Relaxed structures: Ba(110) on Al-ended Nb2AlC(0001) (211 MAX structure)

The metal film is strained to fit the substrate, and the learned potential PET-MAD placed it. DFT then relaxed the substrate's upper half and the film's two nearest planes, with the rest of the film rigid.

The interface (26 Al, 24 Ba, 26 C and 52 Nb atoms), relaxed in r2SCAN+rVV10:
128
Lattice="-6.1979 -5.3676 0 10.8464 -8.0513 0 0 0 36.3465" pbc="T T F"
Nb 4.65 -11.628 5.5
Nb 0.001 -8.944 5.5
Nb 3.1 -8.944 5.5
Nb 6.199 -8.944 5.5
Nb 9.298 -8.944 5.5
Nb -4.647 -6.26 5.5
Nb -1.548 -6.26 5.5
Nb 1.551 -6.26 5.5
Nb 4.65 -6.26 5.5
Nb 7.749 -6.26 5.5
Nb -3.098 -3.577 5.5
Nb 0.001 -3.577 5.5
Nb 3.1 -3.577 5.5
C 3.1 -10.733 6.677
C 6.199 -10.733 6.677
C -1.549 -8.05 6.677
C 1.551 -8.05 6.677
C 4.649 -8.05 6.677
C 7.748 -8.05 6.677
C -6.197 -5.366 6.677
C -3.098 -5.366 6.677
C 0.001 -5.366 6.677
C 3.1 -5.366 6.677
C 6.199 -5.366 6.677
C -1.548 -2.682 6.677
C 1.551 -2.682 6.677
Nb 1.55 -9.839 7.939
Nb 4.649 -9.839 7.939
Nb 7.748 -9.839 7.939
Nb -3.098 -7.155 7.939
Nb 0 -7.155 7.939
Nb 3.099 -7.155 7.939
Nb 6.198 -7.155 7.939
Nb 9.297 -7.155 7.939
Nb -4.648 -4.471 7.939
Nb -1.549 -4.471 7.939
Nb 1.55 -4.471 7.939
Nb 4.649 -4.471 7.939
Nb 0 -1.787 7.939
Al 4.648 -11.63 10.19
Al 0 -8.946 10.19
Al 3.099 -8.946 10.19
Al 6.198 -8.946 10.19
Al 9.297 -8.946 10.19
Al -4.648 -6.262 10.19
Al -1.549 -6.262 10.19
Al 1.55 -6.262 10.19
Al 4.648 -6.262 10.19
Al 7.747 -6.262 10.19
Al -3.099 -3.578 10.19
Al 0 -3.578 10.19
Al 3.099 -3.578 10.19
Nb 1.55 -9.843 12.4
Nb 4.659 -9.846 12.431
Nb 7.731 -9.842 12.437
Nb -3.095 -7.17 12.413
Nb 6.189 -7.164 12.425
Nb 9.295 -7.17 12.416
Nb 0.001 -7.148 12.428
Nb 3.1 -7.149 12.438
Nb -4.659 -4.469 12.416
Nb -1.543 -4.48 12.428
Nb 1.544 -4.478 12.447
Nb 4.641 -4.477 12.43
Nb -0.014 -1.798 12.418
C 3.114 -10.764 13.649
C -3.078 -5.381 13.649
C 6.182 -10.738 13.709
C -1.56 -8.065 13.673
C 7.723 -8.072 13.677
C 10.825 -8.061 13.665
C 1.566 -8.04 13.666
C 4.661 -8.04 13.689
C 0.002 -5.367 13.716
C 3.092 -5.363 13.689
C 6.192 -5.369 13.662
C -1.56 -2.675 13.665
C 1.542 -2.706 13.673
Nb -4.641 -6.27 14.828
Nb 3.118 -8.982 14.86
Nb 0.018 -8.936 14.87
Nb 9.267 -8.947 14.934
Nb -1.543 -6.296 14.937
Nb 7.753 -6.275 14.856
Nb 4.636 -6.242 14.939
Nb -3.089 -3.596 14.883
Nb -0.038 -3.552 14.941
Nb 3.097 -3.586 14.948
Nb 4.641 -11.67 14.962
Nb 6.179 -8.943 14.981
Nb 1.571 -6.257 14.96
Al 1.574 -9.878 16.946
Al -3.297 -7.18 17.107
Al 6.192 -6.834 17.144
Al -4.436 -4.584 17.052
Al 0.131 -1.412 17.119
Al 3.17 -7.515 17.183
Al -1.62 -4.715 17.198
Al 1.208 -4.288 17.226
Al 4.575 -9.986 17.304
Al 7.543 -10.036 17.262
Al 0.29 -7.179 17.29
Al 9.099 -7.125 17.299
Al 4.915 -4.162 17.271
Ba 2.872 -5.486 19.82
Ba -0.987 -2.775 19.957
Ba 5.225 -12.192 20.093
Ba 1.653 -9.561 20.109
Ba 6.369 -8.285 20.114
Ba -1.874 -6.857 20.117
Ba 4.011 -9.088 23.85
Ba 8.894 -7.724 23.808
Ba 0.443 -6.395 23.842
Ba 5.257 -5.04 23.77
Ba 1.646 -2.361 23.756
Ba -3.219 -3.719 23.851
Ba 5.15 -12.469 27.348
Ba 1.535 -9.786 27.348
Ba 6.442 -8.444 27.348
Ba -2.08 -7.102 27.348
Ba 2.826 -5.76 27.348
Ba -0.789 -3.076 27.348
Ba 3.988 -9.115 30.889
Ba 8.895 -7.773 30.889
Ba 0.373 -6.431 30.889
Ba 5.28 -5.089 30.889
Ba -3.243 -3.747 30.889
Ba 1.664 -2.405 30.889

The substrate's slab alone (26 Al, 26 C and 52 Nb atoms), relaxed in r2SCAN+rVV10:
104
Lattice="-6.1979 -5.3676 0 10.8464 -8.0513 0 0 0 36.3465" pbc="T T F"
Nb 4.65 -11.628 5.5
Nb 0.001 -8.944 5.5
Nb 3.1 -8.944 5.5
Nb 6.199 -8.944 5.5
Nb 9.298 -8.944 5.5
Nb -4.647 -6.26 5.5
Nb -1.548 -6.26 5.5
Nb 1.551 -6.26 5.5
Nb 4.65 -6.26 5.5
Nb 7.749 -6.26 5.5
Nb -3.098 -3.577 5.5
Nb 0.001 -3.577 5.5
Nb 3.1 -3.577 5.5
C 3.1 -10.733 6.677
C 6.199 -10.733 6.677
C -1.549 -8.05 6.677
C 1.551 -8.05 6.677
C 4.649 -8.05 6.677
C 7.748 -8.05 6.677
C -6.197 -5.366 6.677
C -3.098 -5.366 6.677
C 0.001 -5.366 6.677
C 3.1 -5.366 6.677
C 6.199 -5.366 6.677
C -1.548 -2.682 6.677
C 1.551 -2.682 6.677
Nb 1.55 -9.839 7.939
Nb 4.649 -9.839 7.939
Nb 7.748 -9.839 7.939
Nb -3.098 -7.155 7.939
Nb 0 -7.155 7.939
Nb 3.099 -7.155 7.939
Nb 6.198 -7.155 7.939
Nb 9.297 -7.155 7.939
Nb -4.648 -4.471 7.939
Nb -1.549 -4.471 7.939
Nb 1.55 -4.471 7.939
Nb 4.649 -4.471 7.939
Nb 0 -1.787 7.939
Al 4.648 -11.63 10.19
Al 0 -8.946 10.19
Al 3.099 -8.946 10.19
Al 6.198 -8.946 10.19
Al 9.297 -8.946 10.19
Al -4.648 -6.262 10.19
Al -1.549 -6.262 10.19
Al 1.55 -6.262 10.19
Al 4.648 -6.262 10.19
Al 7.747 -6.262 10.19
Al -3.099 -3.578 10.19
Al 0 -3.578 10.19
Al 3.099 -3.578 10.19
Nb 1.55 -9.841 12.418
Nb 4.648 -9.841 12.418
Nb 7.748 -9.839 12.418
Nb -3.099 -7.156 12.417
Nb 0 -7.154 12.418
Nb 3.099 -7.155 12.417
Nb 6.198 -7.155 12.417
Nb 9.298 -7.156 12.422
Nb -4.649 -4.47 12.419
Nb -1.552 -4.472 12.42
Nb 1.549 -4.471 12.42
Nb 4.647 -4.471 12.419
Nb -0.002 -1.788 12.418
C 3.099 -10.736 13.668
C 6.197 -10.734 13.665
C -1.55 -8.05 13.663
C 4.647 -8.05 13.661
C 7.751 -8.051 13.666
C 1.55 -8.049 13.661
C -6.195 -5.366 13.668
C -3.099 -5.365 13.666
C 0 -5.368 13.667
C 3.1 -5.367 13.665
C 6.199 -5.367 13.664
C -1.548 -2.683 13.667
C 1.549 -2.682 13.666
Nb 4.652 -11.627 14.925
Nb 0.005 -8.943 14.911
Nb 3.098 -8.945 14.911
Nb 6.2 -8.944 14.908
Nb 9.304 -8.947 14.919
Nb -4.644 -6.259 14.907
Nb -1.551 -6.263 14.916
Nb 1.555 -6.26 14.917
Nb 4.653 -6.264 14.917
Nb 7.747 -6.261 14.921
Nb -3.099 -3.572 14.918
Nb 0 -3.582 14.918
Nb 3.103 -3.578 14.92
Al 1.533 -9.836 17.136
Al 4.651 -9.816 17.12
Al 7.751 -9.802 17.115
Al -3.119 -7.162 17.134
Al 0.027 -7.161 17.124
Al 3.132 -7.183 17.126
Al 6.196 -7.168 17.134
Al 9.286 -7.165 17.125
Al -4.637 -4.494 17.134
Al -1.581 -4.485 17.122
Al 1.536 -4.481 17.127
Al 4.669 -4.467 17.119
Al 0.057 -1.802 17.122

The strained film alone (24 Ba atoms), relaxed in r2SCAN+rVV10:
24
Lattice="-6.1979 -5.3676 0 10.8464 -8.0513 0 0 0 36.3465" pbc="T T F"
Ba 2.799 -5.575 20.249
Ba 5.17 -12.298 20.314
Ba 1.568 -9.641 20.328
Ba 6.402 -8.309 20.326
Ba -2.038 -6.933 20.323
Ba -0.868 -2.873 20.264
Ba 3.998 -9.059 23.829
Ba 8.891 -7.696 23.795
Ba 0.406 -6.379 23.813
Ba 5.261 -5.023 23.783
Ba -3.229 -3.684 23.811
Ba 1.645 -2.336 23.771
Ba 5.15 -12.469 27.348
Ba 1.535 -9.786 27.348
Ba 6.442 -8.444 27.348
Ba -2.08 -7.102 27.348
Ba 2.826 -5.76 27.348
Ba -0.789 -3.076 27.348
Ba 3.988 -9.115 30.889
Ba 8.895 -7.773 30.889
Ba 0.373 -6.431 30.889
Ba 5.28 -5.089 30.889
Ba -3.243 -3.747 30.889
Ba 1.664 -2.405 30.889

The substrate's slab alone (26 Al, 26 C and 52 Nb atoms), relaxed in r2SCAN+rVV10:
104
Lattice="-6.1979 -5.3676 0 10.8464 -8.0513 0 0 0 36.3465" pbc="T T F"
Nb 4.65 -11.628 5.5
Nb 0.001 -8.944 5.5
Nb 3.1 -8.944 5.5
Nb 6.199 -8.944 5.5
Nb 9.298 -8.944 5.5
Nb -4.647 -6.26 5.5
Nb -1.548 -6.26 5.5
Nb 1.551 -6.26 5.5
Nb 4.65 -6.26 5.5
Nb 7.749 -6.26 5.5
Nb -3.098 -3.577 5.5
Nb 0.001 -3.577 5.5
Nb 3.1 -3.577 5.5
C 3.1 -10.733 6.677
C 6.199 -10.733 6.677
C -1.549 -8.05 6.677
C 1.551 -8.05 6.677
C 4.649 -8.05 6.677
C 7.748 -8.05 6.677
C -6.197 -5.366 6.677
C -3.098 -5.366 6.677
C 0.001 -5.366 6.677
C 3.1 -5.366 6.677
C 6.199 -5.366 6.677
C -1.548 -2.682 6.677
C 1.551 -2.682 6.677
Nb 1.55 -9.839 7.939
Nb 4.649 -9.839 7.939
Nb 7.748 -9.839 7.939
Nb -3.098 -7.155 7.939
Nb 0 -7.155 7.939
Nb 3.099 -7.155 7.939
Nb 6.198 -7.155 7.939
Nb 9.297 -7.155 7.939
Nb -4.648 -4.471 7.939
Nb -1.549 -4.471 7.939
Nb 1.55 -4.471 7.939
Nb 4.649 -4.471 7.939
Nb 0 -1.787 7.939
Al 4.648 -11.63 10.19
Al 0 -8.946 10.19
Al 3.099 -8.946 10.19
Al 6.198 -8.946 10.19
Al 9.297 -8.946 10.19
Al -4.648 -6.262 10.19
Al -1.549 -6.262 10.19
Al 1.55 -6.262 10.19
Al 4.648 -6.262 10.19
Al 7.747 -6.262 10.19
Al -3.099 -3.578 10.19
Al 0 -3.578 10.19
Al 3.099 -3.578 10.19
Nb 1.55 -9.841 12.423
Nb 4.649 -9.841 12.423
Nb 7.747 -9.841 12.423
Nb -3.099 -7.157 12.423
Nb 0 -7.157 12.423
Nb 3.099 -7.157 12.423
Nb 6.198 -7.157 12.423
Nb 9.297 -7.157 12.423
Nb -4.648 -4.473 12.423
Nb -1.55 -4.473 12.423
Nb 1.55 -4.473 12.423
Nb 4.649 -4.473 12.423
Nb 0 -1.789 12.423
C 3.1 -10.736 13.669
C 6.199 -10.736 13.669
C -1.548 -8.052 13.669
C 1.551 -8.052 13.669
C 4.65 -8.052 13.669
C 7.749 -8.052 13.669
C -3.098 -5.368 13.669
C 0.001 -5.368 13.669
C 3.1 -5.368 13.669
C 6.199 -5.368 13.669
C -1.548 -2.684 13.669
C 1.551 -2.684 13.669
C 0.001 -0.001 13.669
Nb 4.651 -11.631 14.922
Nb 0.003 -8.947 14.922
Nb 3.102 -8.947 14.922
Nb 6.201 -8.947 14.922
Nb 9.3 -8.947 14.922
Nb -4.646 -6.263 14.922
Nb -1.547 -6.263 14.922
Nb 1.552 -6.263 14.922
Nb 4.651 -6.263 14.922
Nb 7.75 -6.263 14.922
Nb -3.096 -3.58 14.922
Nb 0.003 -3.58 14.922
Nb 3.102 -3.58 14.922
Al 1.55 -9.841 17.129
Al 4.649 -9.841 17.129
Al 7.748 -9.841 17.129
Al -3.099 -7.157 17.129
Al 0 -7.157 17.129
Al 3.099 -7.157 17.129
Al 6.198 -7.157 17.129
Al 9.297 -7.157 17.129
Al -4.648 -4.473 17.129
Al -1.549 -4.473 17.129
Al 1.55 -4.473 17.129
Al 4.649 -4.473 17.129
Al 0 -1.789 17.129

The strained film alone (24 Ba atoms), relaxed in r2SCAN+rVV10:
24
Lattice="-6.1979 -5.3676 0 10.8464 -8.0513 0 0 0 36.3465" pbc="T T F"
Ba 5.127 -12.418 19.529
Ba 1.512 -9.735 19.529
Ba 6.419 -8.393 19.529
Ba -2.104 -7.051 19.529
Ba 2.803 -5.709 19.529
Ba -0.812 -3.025 19.529
Ba 3.959 -9.077 22.95
Ba 8.866 -7.735 22.95
Ba 0.343 -6.393 22.95
Ba 5.25 -5.051 22.95
Ba -3.272 -3.709 22.95
Ba 1.635 -2.367 22.95
Ba 5.125 -12.431 26.511
Ba 1.51 -9.747 26.511
Ba 6.416 -8.405 26.511
Ba -2.106 -7.063 26.511
Ba 2.801 -5.721 26.511
Ba -0.815 -3.037 26.511
Ba 3.963 -9.076 30.053
Ba 8.87 -7.734 30.053
Ba 0.347 -6.392 30.053
Ba 5.254 -5.05 30.053
Ba -3.268 -3.708 30.053
Ba 1.639 -2.367 30.053
